Relaxed point defects in Zn2AlO2N (Cmc21)

Each is one defect in a periodic cell, named by the atoms that it adds and removes. Nearby atoms may have rearranged, and its site needn't be the most stable one. Unless it was free, the lattice is the bulk crystal's, which may come from another functional.

Mn in place of one Al atom (Al11MnN12O24Zn24, charge +4, atomic moments summing to 3.6 μB), loosely relaxed in r2SCAN:
72
Lattice="-9.4628 0 0 -4.7314 8.2959 0 0 0 -10.3382" pbc="T T T"
O -6.203 1.812 -9.801
O -3.257 1.808 -9.797
O -10.933 4.571 -9.792
O -7.991 4.572 -9.793
O -12.724 7.341 -9.793
O -6.189 7.342 -9.802
N -9.459 1.987 -9.55
N -4.726 4.742 -9.613
N -9.457 7.507 -9.622
Zn -6.201 1.828 -7.775
Zn -3.265 1.826 -7.773
Mn -9.46 1.898 -7.793
Zn -11.03 4.585 -7.787
Zn -7.899 4.588 -7.79
Al -4.735 4.639 -7.762
Zn -12.673 7.292 -7.766
Zn -6.252 7.288 -7.781
Al -9.465 7.39 -7.775
O -8.008 1.013 -7.248
O -1.451 1.026 -7.245
O -6.207 3.742 -7.204
O -3.262 3.739 -7.208
O -10.924 6.482 -7.205
O -8.002 6.487 -7.216
N -9.466 3.512 -7.091
N -4.736 0.788 -7.042
N -4.734 6.34 -7.042
Al -4.73 0.892 -5.19
Al -9.462 3.62 -5.161
Zn -6.245 3.738 -5.166
Zn -3.214 3.731 -5.166
Al -4.73 6.43 -5.195
Zn -10.975 6.488 -5.161
Zn -7.943 6.495 -5.176
Zn -7.925 0.953 -5.108
Zn -1.532 0.96 -5.11
O -10.917 4.541 -4.666
O -8.008 4.545 -4.67
O -6.193 1.798 -4.635
O -3.268 1.791 -4.63
O -12.717 7.316 -4.63
O -6.207 7.323 -4.641
N -9.456 1.939 -4.448
N -4.727 4.738 -4.449
N -9.457 7.494 -4.448
Zn -6.25 1.799 -2.589
Zn -3.218 1.786 -2.586
Al -9.46 1.854 -2.602
Zn -10.976 4.544 -2.597
Zn -7.955 4.545 -2.599
Al -4.729 4.609 -2.599
Zn -12.677 7.312 -2.588
Zn -6.254 7.319 -2.595
Al -9.465 7.374 -2.597
O -3.255 3.714 -2.05
O -7.989 6.478 -2.053
O -7.998 0.952 -2.021
O -1.463 0.966 -2.021
O -6.207 3.73 -2.046
O -10.936 6.481 -2.044
N -4.742 0.782 -1.871
N -4.741 6.314 -1.87
N -9.466 3.538 -1.844
Zn -7.905 0.949 -0.018
Al -4.73 0.904 -0.014
Zn -1.552 0.953 -0.02
Al -9.462 3.722 -0.02
Zn -6.239 3.754 -0.021
Zn -3.219 3.756 -0.023
Al -4.723 6.429 -0.013
Zn -10.975 6.517 -0.018
Zn -7.943 6.522 -0.023

Mn in place of one Al atom (Al11MnN12O24Zn24, charge +2, atomic moments summing to 1.9 μB), relaxed in r2SCAN:
72
Lattice="-9.4628 0 0 -4.7314 8.2959 0 0 0 -10.3382" pbc="T T T"
O -6.207 1.803 -9.795
O -3.255 1.799 -9.792
O -10.929 4.564 -9.796
O -7.993 4.563 -9.795
O -12.735 7.343 -9.783
O -6.187 7.346 -9.789
N -9.46 1.991 -9.558
N -4.727 4.742 -9.601
N -9.461 7.502 -9.612
Zn -6.191 1.829 -7.772
Zn -3.273 1.823 -7.771
Mn -9.46 1.9 -7.802
Zn -11.033 4.589 -7.794
Zn -7.893 4.589 -7.794
Al -4.73 4.654 -7.768
Zn -12.678 7.283 -7.764
Zn -6.25 7.274 -7.774
Al -9.463 7.403 -7.783
O -8.01 1.018 -7.258
O -1.448 1.028 -7.252
O -6.203 3.743 -7.213
O -3.258 3.738 -7.216
O -10.924 6.482 -7.215
O -8.007 6.483 -7.219
N -9.466 3.513 -7.098
N -4.735 0.789 -7.026
N -4.733 6.343 -7.022
Al -4.731 0.871 -5.18
Al -9.462 3.614 -5.16
Zn -6.22 3.729 -5.157
Zn -3.236 3.725 -5.158
Al -4.731 6.413 -5.182
Zn -10.961 6.492 -5.154
Zn -7.958 6.491 -5.159
Zn -7.925 0.943 -5.102
Zn -1.531 0.945 -5.103
O -10.917 4.531 -4.681
O -8.006 4.53 -4.68
O -6.196 1.786 -4.638
O -3.264 1.781 -4.635
O -12.72 7.314 -4.634
O -6.203 7.317 -4.638
N -9.459 1.937 -4.454
N -4.726 4.734 -4.441
N -9.458 7.488 -4.442
Zn -6.231 1.8 -2.581
Zn -3.235 1.794 -2.581
Al -9.462 1.865 -2.608
Zn -10.98 4.551 -2.599
Zn -7.95 4.551 -2.599
Al -4.731 4.648 -2.606
Zn -12.683 7.307 -2.582
Zn -6.247 7.307 -2.582
Al -9.463 7.405 -2.606
O -3.262 3.735 -2.052
O -8 6.485 -2.051
O -8.002 0.972 -2.025
O -1.46 0.974 -2.023
O -6.202 3.741 -2.049
O -10.928 6.488 -2.049
N -4.736 0.792 -1.856
N -9.465 3.545 -1.857
N -4.735 6.33 -1.854
Zn -7.903 0.941 -0.028
Al -4.731 0.886 -0.024
Zn -1.556 0.945 -0.027
Al -9.461 3.727 -0.042
Zn -6.22 3.752 -0.024
Zn -3.237 3.751 -0.025
Al -4.729 6.418 -0.022
Zn -10.97 6.524 -0.022
Zn -7.953 6.525 -0.023

Mn in place of one Al atom (Al11MnN12O24Zn24, atomic moments summing to 3.8 μB), loosely relaxed in r2SCAN:
72
Lattice="-9.4628 0 0 -4.7314 8.2959 0 0 0 -10.3382" pbc="T T T"
Zn -7.942 0.988 -10.327
Zn -1.521 0.987 -10.33
O -6.195 1.808 -9.799
O -3.27 1.806 -9.798
O -10.934 4.59 -9.835
O -7.991 4.586 -9.833
O -12.736 7.34 -9.801
O -6.19 7.342 -9.803
N -9.464 2.038 -9.666
N -4.728 4.742 -9.607
N -9.46 7.509 -9.606
Mn -9.459 1.877 -7.786
Zn -11.002 4.569 -7.798
Zn -7.925 4.567 -7.798
Al -4.73 4.635 -7.773
Al -9.462 7.407 -7.768
Zn -6.227 1.78 -7.744
Zn -3.239 1.78 -7.746
Zn -12.681 7.295 -7.745
Zn -6.247 7.289 -7.746
O -1.592 0.869 -7.16
O -6.198 3.731 -7.221
O -3.264 3.728 -7.224
O -10.92 6.484 -7.219
O -8.007 6.481 -7.219
O -7.868 0.87 -7.145
N -9.464 3.625 -7.078
N -4.733 0.784 -7.01
N -4.732 6.307 -7.018
Zn -7.934 0.941 -5.153
Al -4.728 0.875 -5.179
Zn -1.516 0.942 -5.169
Al -9.46 3.631 -5.21
Zn -6.227 3.72 -5.178
Zn -3.223 3.716 -5.178
Al -4.728 6.395 -5.182
Zn -10.964 6.502 -5.182
Zn -7.95 6.499 -5.181
O -10.922 4.545 -4.671
O -7.996 4.541 -4.666
O -6.186 1.788 -4.609
O -3.267 1.782 -4.609
O -12.726 7.292 -4.609
O -6.192 7.296 -4.613
N -9.459 1.952 -4.461
N -4.724 4.714 -4.438
N -9.456 7.487 -4.437
Zn -6.243 1.795 -2.576
Zn -3.228 1.792 -2.577
Al -9.465 1.89 -2.618
Zn -10.986 4.571 -2.624
Zn -7.948 4.568 -2.62
Al -4.731 4.645 -2.604
Zn -12.694 7.328 -2.577
Zn -6.238 7.33 -2.579
Al -9.463 7.414 -2.604
O -3.263 3.74 -2.05
O -10.932 6.509 -2.052
O -7.996 6.505 -2.054
O -8.008 0.982 -2.034
O -1.459 0.984 -2.033
O -6.202 3.744 -2.049
N -9.469 3.585 -1.898
N -4.736 6.326 -1.852
N -4.737 0.797 -1.848
Al -9.464 3.717 -0.07
Al -4.732 0.893 -0.013
Zn -3.226 3.749 -0.012
Zn -6.232 3.75 -0.013
Al -4.732 6.422 -0.018
Zn -10.973 6.535 -0.015
Zn -7.95 6.533 -0.015

Mn in place of one Al atom (Al11MnN12O24Zn24, charge -1, atomic moments summing to 4.6 μB), relaxed in r2SCAN:
72
Lattice="-9.4628 0 0 -4.7314 8.2959 0 0 0 -10.3382" pbc="T T T"
O -6.185 1.79 -9.812
O -3.272 1.786 -9.808
N -9.456 1.944 -9.796
O -10.921 4.556 -9.823
O -7.996 4.552 -9.823
O -12.722 7.296 -9.81
O -6.197 7.298 -9.811
N -4.724 4.72 -9.619
N -9.457 7.496 -9.609
Zn -6.237 1.783 -7.751
Zn -3.237 1.783 -7.751
Mn -9.483 1.924 -7.802
Zn -10.979 4.564 -7.761
Zn -7.948 4.555 -7.765
Al -4.729 4.64 -7.782
Al -9.464 7.41 -7.768
Zn -12.696 7.326 -7.748
Zn -6.243 7.313 -7.747
O -6.189 3.738 -7.222
O -3.272 3.735 -7.224
O -10.933 6.509 -7.22
O -8.003 6.5 -7.219
O -7.841 0.871 -7.146
O -1.638 0.86 -7.138
N -4.737 0.79 -7.02
N -9.465 3.734 -6.951
N -4.734 6.31 -7.027
Al -4.73 0.886 -5.192
Zn -7.959 0.985 -5.186
Zn -1.497 0.981 -5.181
Al -9.461 3.684 -5.151
Zn -6.239 3.737 -5.183
Zn -3.211 3.733 -5.182
Al -4.728 6.408 -5.192
Zn -10.969 6.513 -5.19
Zn -7.949 6.508 -5.19
O -6.183 1.804 -4.619
O -3.277 1.799 -4.615
O -10.946 4.579 -4.6
O -7.974 4.572 -4.598
O -12.732 7.311 -4.621
O -6.188 7.31 -4.621
N -9.46 1.983 -4.433
N -4.724 4.725 -4.446
N -9.457 7.499 -4.44
Zn -6.239 1.791 -2.593
Zn -3.23 1.79 -2.591
Al -9.464 1.888 -2.598
Zn -10.992 4.578 -2.583
Zn -7.938 4.574 -2.584
Al -4.73 4.642 -2.612
Zn -12.694 7.323 -2.595
Zn -6.234 7.323 -2.595
Al -9.462 7.413 -2.607
O -7.989 0.966 -2.081
O -1.476 0.969 -2.077
O -6.19 3.737 -2.045
O -3.273 3.734 -2.046
O -10.931 6.52 -2.041
O -7.994 6.515 -2.044
N -4.735 0.795 -1.856
N -9.467 3.594 -1.901
N -4.733 6.319 -1.859
Al -9.46 3.648 -0.066
Zn -7.929 0.944 -0.018
Al -4.729 0.877 -0.021
Zn -1.524 0.946 -0.017
Zn -6.237 3.727 -0.005
Zn -3.212 3.725 -0.004
Al -4.729 6.403 -0.023
Zn -10.962 6.5 0
Zn -7.954 6.499 -0.001

Mn in place of one Al atom (Al11MnN12O24Zn24, charge +1, atomic moments summing to 2.9 μB), loosely relaxed in r2SCAN:
72
Lattice="-9.4628 0 0 -4.7314 8.2959 0 0 0 -10.3382" pbc="T T T"
Zn -1.538 0.964 -10.332
O -6.19 1.808 -9.814
O -3.265 1.804 -9.801
O -10.919 4.561 -9.801
O -7.986 4.566 -9.797
O -12.728 7.341 -9.793
O -6.19 7.338 -9.797
N -9.44 1.982 -9.597
N -4.72 4.747 -9.606
N -9.459 7.502 -9.611
Zn -6.18 1.841 -7.783
Zn -3.284 1.804 -7.759
Mn -9.466 1.873 -7.783
Zn -11.014 4.562 -7.78
Zn -7.914 4.574 -7.772
Al -4.726 4.668 -7.772
Zn -12.674 7.311 -7.759
Zn -6.264 7.307 -7.753
Al -9.469 7.403 -7.777
O -7.925 1.015 -7.258
O -1.589 0.946 -7.204
O -3.269 3.742 -7.218
O -6.191 3.76 -7.214
O -10.928 6.473 -7.221
O -8.017 6.479 -7.216
N -9.455 3.546 -7.069
N -4.758 0.78 -7.018
N -4.732 6.354 -7.026
Al -4.738 0.872 -5.182
Zn -1.539 0.947 -5.168
Zn -7.93 0.96 -5.151
Al -9.462 3.615 -5.171
Zn -6.223 3.734 -5.165
Zn -3.234 3.72 -5.169
Al -4.73 6.418 -5.185
Zn -10.965 6.491 -5.169
Zn -7.957 6.494 -5.169
O -10.92 4.534 -4.667
O -8.005 4.532 -4.658
O -6.198 1.793 -4.629
O -3.277 1.783 -4.621
O -12.72 7.322 -4.637
O -6.203 7.312 -4.628
N -9.468 1.933 -4.458
N -4.723 4.736 -4.444
N -9.463 7.485 -4.441
Zn -6.231 1.798 -2.583
Zn -3.226 1.787 -2.581
Al -9.464 1.865 -2.612
Zn -10.975 4.549 -2.596
Zn -7.95 4.551 -2.596
Al -4.727 4.65 -2.609
Zn -12.682 7.313 -2.586
Zn -6.244 7.315 -2.582
Al -9.463 7.402 -2.607
O -3.262 3.734 -2.053
O -7.999 6.489 -2.051
O -7.998 0.971 -2.039
O -1.458 0.973 -2.016
O -6.195 3.743 -2.049
O -10.928 6.489 -2.049
N -4.734 0.788 -1.86
N -9.463 3.546 -1.859
N -4.731 6.33 -1.855
Al -4.726 0.885 -0.028
Zn -7.908 0.96 -0.023
Al -9.448 3.7 -0.035
Zn -3.227 3.75 -0.018
Zn -6.219 3.754 -0.018
Al -4.728 6.424 -0.021
Zn -10.967 6.518 -0.015
Zn -7.949 6.521 -0.015

Mn in place of one Al atom (Al11MnN12O24Zn24, charge +3, atomic moments summing to 1 μB), relaxed in r2SCAN:
72
Lattice="-9.4628 0 0 -4.7314 8.2959 0 0 0 -10.3382" pbc="T T T"
O -6.217 1.803 -9.791
O -3.244 1.801 -9.785
O -10.925 4.562 -9.793
O -7.989 4.562 -9.789
O -12.74 7.349 -9.773
O -6.188 7.35 -9.777
N -4.725 4.742 -9.593
N -9.461 7.503 -9.61
N -9.462 2.003 -9.527
Zn -6.186 1.836 -7.769
Zn -3.278 1.835 -7.765
Mn -9.461 1.933 -7.82
Zn -11.06 4.624 -7.808
Zn -7.855 4.62 -7.809
Al -4.726 4.655 -7.761
Zn -12.683 7.288 -7.757
Zn -6.254 7.262 -7.77
Al -9.467 7.407 -7.779
O -8.035 1.051 -7.282
O -1.417 1.059 -7.272
O -6.208 3.746 -7.204
O -3.244 3.744 -7.206
O -10.928 6.49 -7.211
O -8.012 6.484 -7.211
N -9.472 3.49 -7.105
N -4.733 0.794 -7.026
N -4.735 6.347 -7.02
Al -4.729 0.873 -5.178
Al -4.731 6.415 -5.18
Zn -7.92 0.938 -5.072
Zn -1.535 0.939 -5.073
Al -9.46 3.613 -5.134
Zn -6.214 3.729 -5.144
Zn -3.237 3.726 -5.142
Zn -10.96 6.496 -5.144
Zn -7.959 6.497 -5.144
O -10.915 4.531 -4.693
O -8.003 4.53 -4.696
O -6.197 1.786 -4.64
O -3.26 1.781 -4.633
O -12.719 7.316 -4.634
O -6.203 7.319 -4.635
N -9.458 1.933 -4.452
N -4.725 4.739 -4.438
N -9.459 7.493 -4.437
Zn -6.22 1.812 -2.583
Zn -3.242 1.809 -2.58
Al -9.463 1.869 -2.6
Zn -10.983 4.56 -2.602
Zn -7.939 4.559 -2.607
Al -4.727 4.654 -2.603
Zn -12.683 7.304 -2.584
Zn -6.247 7.304 -2.582
Al -9.464 7.407 -2.603
O -8 0.98 -2.022
O -1.461 0.981 -2.017
O -6.2 3.747 -2.047
O -3.257 3.743 -2.048
O -10.929 6.491 -2.043
O -7.999 6.487 -2.047
N -4.735 0.796 -1.852
N -9.461 3.553 -1.863
N -4.734 6.336 -1.847
Zn -7.864 0.91 -0.054
Al -9.455 3.76 -0.06
Al -4.728 0.888 -0.021
Zn -1.587 0.917 -0.045
Zn -6.21 3.753 -0.031
Zn -3.239 3.754 -0.029
Al -4.732 6.417 -0.017
Zn -10.97 6.527 -0.025
Zn -7.955 6.528 -0.027

Mo in place of one Al atom (Al11MoN12O24Zn24, charge +3), loosely relaxed in r2SCAN:
72
Lattice="-9.4628 0 0 -4.7314 8.2959 0 0 0 -10.3382" pbc="T T T"
O -6.211 1.802 -9.8
O -3.251 1.8 -9.796
O -7.997 4.548 -9.8
O -10.921 4.55 -9.8
O -12.737 7.354 -9.784
O -6.186 7.356 -9.789
N -9.458 1.992 -9.593
N -4.726 4.746 -9.586
N -9.46 7.499 -9.602
Zn -6.127 1.842 -7.795
Zn -3.341 1.843 -7.794
Mo -9.46 1.865 -7.773
Zn -11.063 4.623 -7.815
Zn -7.86 4.623 -7.817
Al -4.729 4.649 -7.756
Zn -12.652 7.198 -7.784
Zn -6.281 7.189 -7.793
Al -9.465 7.402 -7.774
O -7.934 0.962 -7.238
O -1.524 0.975 -7.236
O -6.21 3.738 -7.21
O -3.25 3.736 -7.211
O -10.913 6.476 -7.2
O -8.019 6.474 -7.203
N -9.465 3.557 -7.081
N -4.734 0.778 -7.013
N -4.736 6.345 -7.02
Al -4.731 0.873 -5.172
Al -4.731 6.411 -5.177
Al -9.463 3.652 -5.121
Zn -6.218 3.733 -5.145
Zn -3.239 3.732 -5.144
Zn -10.957 6.497 -5.138
Zn -7.965 6.498 -5.139
Zn -7.89 0.922 -5.008
Zn -1.568 0.926 -5.013
O -10.927 4.54 -4.675
O -7.996 4.539 -4.676
O -6.187 1.797 -4.63
O -3.273 1.793 -4.626
O -12.72 7.304 -4.627
O -6.205 7.308 -4.631
N -9.459 1.939 -4.502
N -4.728 4.737 -4.437
N -9.46 7.495 -4.431
Zn -6.211 1.821 -2.58
Zn -3.254 1.818 -2.58
Al -9.463 1.882 -2.636
Zn -10.996 4.571 -2.6
Zn -7.932 4.568 -2.603
Al -4.73 4.657 -2.604
Zn -12.682 7.3 -2.58
Zn -6.247 7.299 -2.58
Al -9.463 7.41 -2.598
O -8.001 0.986 -2.065
O -1.461 0.986 -2.061
O -3.264 3.746 -2.044
O -6.198 3.75 -2.042
O -10.929 6.498 -2.037
O -7.998 6.493 -2.042
N -9.465 3.561 -1.898
N -4.734 0.796 -1.85
N -4.734 6.336 -1.847
Zn -7.854 0.917 -0.099
Zn -1.607 0.918 -0.098
Al -9.46 3.749 -0.097
Al -4.731 0.879 -0.025
Zn -6.207 3.757 -0.03
Zn -3.244 3.758 -0.03
Al -4.73 6.417 -0.022
Zn -10.963 6.524 -0.025
Zn -7.96 6.523 -0.028

Mo in place of one Al atom (Al11MoN12O24Zn24, charge +1, atomic moments summing to 1.8 μB), relaxed in r2SCAN:
72
Lattice="-9.4628 0 0 -4.7314 8.2959 0 0 0 -10.3382" pbc="T T T"
O -6.197 1.803 -9.821
O -3.264 1.799 -9.819
O -10.924 4.557 -9.824
O -8 4.555 -9.822
O -12.728 7.325 -9.805
O -6.196 7.332 -9.808
N -9.455 1.965 -9.624
N -4.727 4.739 -9.602
N -9.459 7.502 -9.605
Zn -6.161 1.826 -7.799
Zn -3.305 1.822 -7.799
Zn -11.013 4.597 -7.808
Zn -7.914 4.599 -7.808
Al -4.729 4.658 -7.769
Zn -12.661 7.261 -7.776
Zn -6.272 7.26 -7.781
Al -9.463 7.415 -7.77
Mo -9.458 1.855 -7.644
O -7.816 0.889 -7.188
O -1.644 0.898 -7.186
O -6.203 3.748 -7.223
O -3.26 3.744 -7.225
O -10.918 6.488 -7.214
O -8.013 6.488 -7.214
N -4.735 0.791 -7.012
N -9.465 3.674 -7.015
N -4.737 6.344 -7.025
Al -4.731 0.886 -5.179
Zn -6.231 3.737 -5.171
Zn -3.224 3.734 -5.171
Al -4.733 6.413 -5.183
Zn -10.966 6.503 -5.168
Zn -7.955 6.502 -5.169
Zn -7.896 0.932 -5.11
Zn -1.559 0.937 -5.113
Al -9.463 3.686 -5.141
O -6.186 1.804 -4.618
O -3.274 1.799 -4.615
O -10.937 4.56 -4.626
O -7.987 4.557 -4.626
O -12.726 7.304 -4.619
O -6.2 7.31 -4.622
N -9.457 1.953 -4.516
N -4.726 4.731 -4.449
N -9.459 7.496 -4.445
Zn -6.23 1.802 -2.576
Zn -3.237 1.798 -2.576
Al -9.461 1.872 -2.647
Zn -10.986 4.562 -2.577
Zn -7.944 4.559 -2.578
Al -4.729 4.649 -2.614
Zn -12.685 7.306 -2.577
Zn -6.245 7.309 -2.577
Al -9.462 7.41 -2.611
O -8.001 0.97 -2.072
O -1.46 0.975 -2.069
O -3.269 3.737 -2.05
O -6.193 3.743 -2.049
O -10.924 6.501 -2.047
O -8.001 6.496 -2.05
N -4.736 0.789 -1.857
N -9.466 3.547 -1.887
N -4.736 6.324 -1.854
Al -9.462 3.664 -0.057
Al -4.732 0.88 -0.03
Zn -7.928 0.956 -0.034
Zn -1.526 0.964 -0.034
Zn -3.232 3.748 -0.022
Zn -6.224 3.75 -0.022
Al -4.732 6.414 -0.024
Zn -10.961 6.517 -0.02
Zn -7.958 6.516 -0.02

Mo in place of one Al atom (Al11MoN12O24Zn24, charge +2, atomic moments summing to 0.9 μB), loosely relaxed in r2SCAN:
72
Lattice="-9.4628 0 0 -4.7314 8.2959 0 0 0 -10.3382" pbc="T T T"
O -6.205 1.799 -9.82
O -3.252 1.795 -9.82
O -10.921 4.544 -9.814
O -8.003 4.547 -9.8
O -12.73 7.327 -9.783
O -6.194 7.333 -9.784
N -9.452 1.953 -9.642
N -4.729 4.738 -9.595
N -9.46 7.5 -9.606
Zn -6.133 1.848 -7.803
Zn -3.324 1.845 -7.803
Mo -9.451 1.859 -7.755
Zn -11.028 4.608 -7.811
Zn -7.907 4.608 -7.799
Al -4.734 4.664 -7.764
Zn -12.651 7.243 -7.762
Zn -6.282 7.246 -7.767
Al -9.465 7.411 -7.774
O -7.85 0.949 -7.237
O -1.599 0.982 -7.207
O -6.213 3.756 -7.216
O -3.258 3.754 -7.221
O -10.913 6.481 -7.205
O -8.019 6.482 -7.205
N -4.73 0.789 -7.02
N -9.484 3.596 -7.018
N -4.739 6.356 -7.023
Al -4.729 0.881 -5.182
Zn -6.225 3.737 -5.159
Zn -3.233 3.737 -5.163
Al -4.733 6.416 -5.181
Zn -10.958 6.496 -5.151
Zn -7.894 0.929 -5.06
Zn -1.558 0.937 -5.055
Al -9.463 3.657 -5.118
Zn -7.963 6.499 -5.149
O -6.186 1.8 -4.63
O -3.273 1.799 -4.624
O -10.931 4.548 -4.645
O -7.993 4.547 -4.647
O -12.721 7.306 -4.626
O -6.204 7.311 -4.628
N -9.453 1.939 -4.491
N -4.728 4.738 -4.444
N -9.46 7.499 -4.438
Zn -6.219 1.814 -2.582
Zn -3.246 1.81 -2.58
Al -9.461 1.87 -2.632
Zn -10.991 4.564 -2.584
Zn -7.94 4.564 -2.588
Al -4.732 4.655 -2.609
Zn -12.683 7.301 -2.58
Zn -6.248 7.303 -2.579
Al -9.464 7.409 -2.605
O -7.997 0.975 -2.065
O -1.465 0.978 -2.063
O -6.197 3.748 -2.045
O -3.269 3.743 -2.048
O -10.928 6.498 -2.042
O -8.001 6.494 -2.043
N -4.735 0.793 -1.86
N -9.465 3.551 -1.891
N -4.736 6.332 -1.848
Zn -7.881 0.91 -0.078
Zn -1.562 0.92 -0.071
Al -9.457 3.7 -0.077
Al -4.729 0.878 -0.034
Zn -6.221 3.753 -0.024
Zn -3.24 3.751 -0.026
Al -4.731 6.412 -0.017
Zn -10.959 6.512 -0.02
Zn -7.96 6.515 -0.02

Ti in place of one Al atom (Al11N12O24TiZn24, charge +1), loosely relaxed in r2SCAN:
72
Lattice="-9.4628 0 0 -4.7314 8.2959 0 0 0 -10.3382" pbc="T T T"
O -6.199 1.803 -9.803
O -3.262 1.8 -9.8
O -10.924 4.562 -9.814
O -7.997 4.561 -9.811
O -12.731 7.333 -9.795
O -6.191 7.336 -9.797
N -9.458 1.98 -9.636
N -4.727 4.74 -9.606
N -9.459 7.503 -9.611
Ti -9.461 1.848 -7.753
Zn -6.19 1.814 -7.77
Zn -3.275 1.81 -7.77
Zn -11.005 4.578 -7.789
Zn -7.922 4.577 -7.787
Al -4.73 4.649 -7.773
Zn -12.669 7.271 -7.763
Zn -6.261 7.268 -7.764
Al -9.463 7.407 -7.778
O -7.911 0.929 -7.195
O -1.55 0.937 -7.191
O -6.201 3.742 -7.219
O -3.261 3.737 -7.223
O -10.921 6.486 -7.218
O -8.009 6.485 -7.221
N -4.734 0.785 -7.019
N -9.467 3.596 -7.043
N -4.734 6.332 -7.024
Al -4.73 0.878 -5.183
Al -9.462 3.651 -5.17
Zn -6.227 3.735 -5.169
Zn -3.227 3.733 -5.171
Al -4.731 6.411 -5.185
Zn -10.963 6.5 -5.17
Zn -7.956 6.499 -5.17
Zn -7.92 0.947 -5.109
Zn -1.538 0.95 -5.109
O -7.994 4.549 -4.652
O -10.928 4.551 -4.653
O -6.188 1.796 -4.627
O -3.272 1.793 -4.623
O -12.723 7.309 -4.626
O -6.2 7.312 -4.63
N -9.459 1.955 -4.467
N -4.726 4.732 -4.444
N -9.459 7.494 -4.443
Zn -6.231 1.804 -2.58
Zn -3.235 1.8 -2.58
Al -9.462 1.879 -2.619
Zn -10.983 4.565 -2.599
Zn -7.948 4.562 -2.599
Al -4.731 4.651 -2.609
Zn -12.686 7.314 -2.582
Zn -6.245 7.317 -2.582
Al -9.462 7.412 -2.608
O -3.266 3.741 -2.051
O -7.999 6.499 -2.051
O -7.999 0.976 -2.049
O -1.464 0.979 -2.046
O -6.198 3.745 -2.049
O -10.928 6.503 -2.049
N -4.735 0.796 -1.855
N -9.466 3.564 -1.883
N -4.735 6.33 -1.855
Al -9.461 3.687 -0.059
Al -4.731 0.886 -0.024
Zn -7.92 0.956 -0.029
Zn -1.537 0.958 -0.027
Zn -6.227 3.751 -0.019
Zn -3.229 3.751 -0.02
Al -4.731 6.417 -0.022
Zn -10.966 6.518 -0.019
Zn -7.954 6.517 -0.018

Nb in place of one Al atom (Al11N12NbO24Zn24, charge +2), loosely relaxed in r2SCAN:
72
Lattice="-9.4628 0 0 -4.7314 8.2959 0 0 0 -10.3382" pbc="T T T"
O -6.207 1.799 -9.808
O -3.252 1.798 -9.806
O -10.921 4.555 -9.816
O -8 4.555 -9.814
O -12.734 7.342 -9.789
O -6.189 7.345 -9.791
N -9.455 1.979 -9.668
N -4.728 4.742 -9.595
N -9.46 7.503 -9.603
Zn -6.139 1.834 -7.792
Zn -3.326 1.833 -7.792
Zn -11.032 4.61 -7.811
Zn -7.896 4.612 -7.811
Al -4.731 4.65 -7.764
Zn -12.648 7.218 -7.773
Zn -6.281 7.217 -7.776
Al -9.463 7.407 -7.772
Nb -9.463 1.831 -7.742
O -7.849 0.902 -7.182
O -1.61 0.913 -7.178
O -6.21 3.744 -7.218
O -3.254 3.741 -7.22
O -10.911 6.479 -7.204
O -8.018 6.48 -7.207
N -4.733 0.782 -7.011
N -9.467 3.628 -7.044
N -4.735 6.339 -7.021
Al -4.73 0.879 -5.176
Zn -6.225 3.736 -5.16
Zn -3.233 3.735 -5.159
Al -4.732 6.409 -5.178
Zn -10.959 6.501 -5.152
Zn -7.962 6.502 -5.152
Al -9.462 3.671 -5.141
Zn -7.891 0.927 -5.039
Zn -1.563 0.932 -5.042
O -10.933 4.551 -4.653
O -7.99 4.55 -4.654
O -6.183 1.802 -4.623
O -3.276 1.799 -4.619
O -12.723 7.3 -4.62
O -6.201 7.305 -4.624
N -9.457 1.952 -4.506
N -4.728 4.733 -4.44
N -9.46 7.498 -4.433
Zn -6.217 1.817 -2.58
Zn -3.248 1.814 -2.579
Al -9.463 1.884 -2.644
Zn -10.995 4.574 -2.596
Zn -7.935 4.571 -2.598
Al -4.731 4.654 -2.606
Zn -12.685 7.303 -2.578
Zn -6.246 7.304 -2.578
Al -9.463 7.413 -2.601
O -8 0.981 -2.077
O -1.462 0.984 -2.071
O -6.197 3.749 -2.042
O -3.267 3.746 -2.045
O -10.929 6.505 -2.039
O -7.999 6.5 -2.043
N -4.735 0.797 -1.852
N -9.466 3.567 -1.908
N -4.735 6.332 -1.848
Zn -7.891 0.932 -0.087
Zn -1.564 0.935 -0.082
Al -9.461 3.714 -0.095
Al -4.73 0.882 -0.025
Zn -6.22 3.753 -0.023
Zn -3.237 3.754 -0.023
Al -4.731 6.416 -0.02
Zn -10.963 6.522 -0.02
Zn -7.958 6.523 -0.021
